Relaxed structures: P-3m1 HfS2(0001) on P63/mmc BN(0001)

4 cells of HfS2(0001) on 9 of BN(0001), with [1-210] along [11-20]; the film is strained by +3.4% and +3.4% in the plane and −2.2% along its normal. The learned potential PET-MAD placed the film on the substrate, for up to three pairs of terminations. DFT then relaxed up to 6 Å on each side of the interface, with the rest of the substrate held and the rest of the film rigid, and the same atoms of each slab alone.

The strained slab of P-3m1 HfS2(0001) alone (16 Hf and 32 S atoms), relaxed in r2SCAN+rVV10:
48
Lattice="7.5069 0 0 -3.7534 6.5011 0 0 0 33.6" pbc="T T F"
S 0.968 0.221 6.785
S 4.722 0.221 6.785
S -0.907 3.472 6.785
S 2.845 3.472 6.785
Hf 0.967 2.388 8.161
Hf 4.722 2.388 8.159
Hf -0.909 5.64 8.162
Hf 2.845 5.638 8.161
S 2.846 1.308 9.535
S 6.6 1.308 9.535
S 0.969 4.559 9.535
S 4.723 4.558 9.536
S 0.97 0.231 12.541
S 4.724 0.231 12.541
S -0.906 3.482 12.541
S 2.847 3.482 12.541
Hf 0.97 2.398 13.919
Hf 4.723 2.398 13.919
Hf -0.907 5.649 13.919
Hf 2.847 5.649 13.919
S 2.847 1.315 15.297
S 6.601 1.315 15.297
S 0.971 4.565 15.297
S 4.724 4.565 15.297
S 0.97 0.231 18.298
S 4.724 0.231 18.298
S -0.906 3.482 18.298
S 2.847 3.482 18.298
Hf 0.97 2.398 19.676
Hf 4.723 2.398 19.676
Hf -0.907 5.649 19.676
Hf 2.847 5.649 19.676
S 2.847 1.315 21.054
S 6.601 1.315 21.054
S 0.971 4.565 21.054
S 4.724 4.565 21.054
S 0.975 0.225 24.065
S 4.729 0.225 24.065
S -0.901 3.475 24.065
S 2.852 3.475 24.065
Hf 0.979 2.386 25.44
Hf 4.732 2.386 25.44
Hf -0.898 5.637 25.44
Hf 2.856 5.637 25.44
S 2.854 1.31 26.815
S 6.607 1.31 26.815
S 0.977 4.56 26.815
S 4.731 4.56 26.815
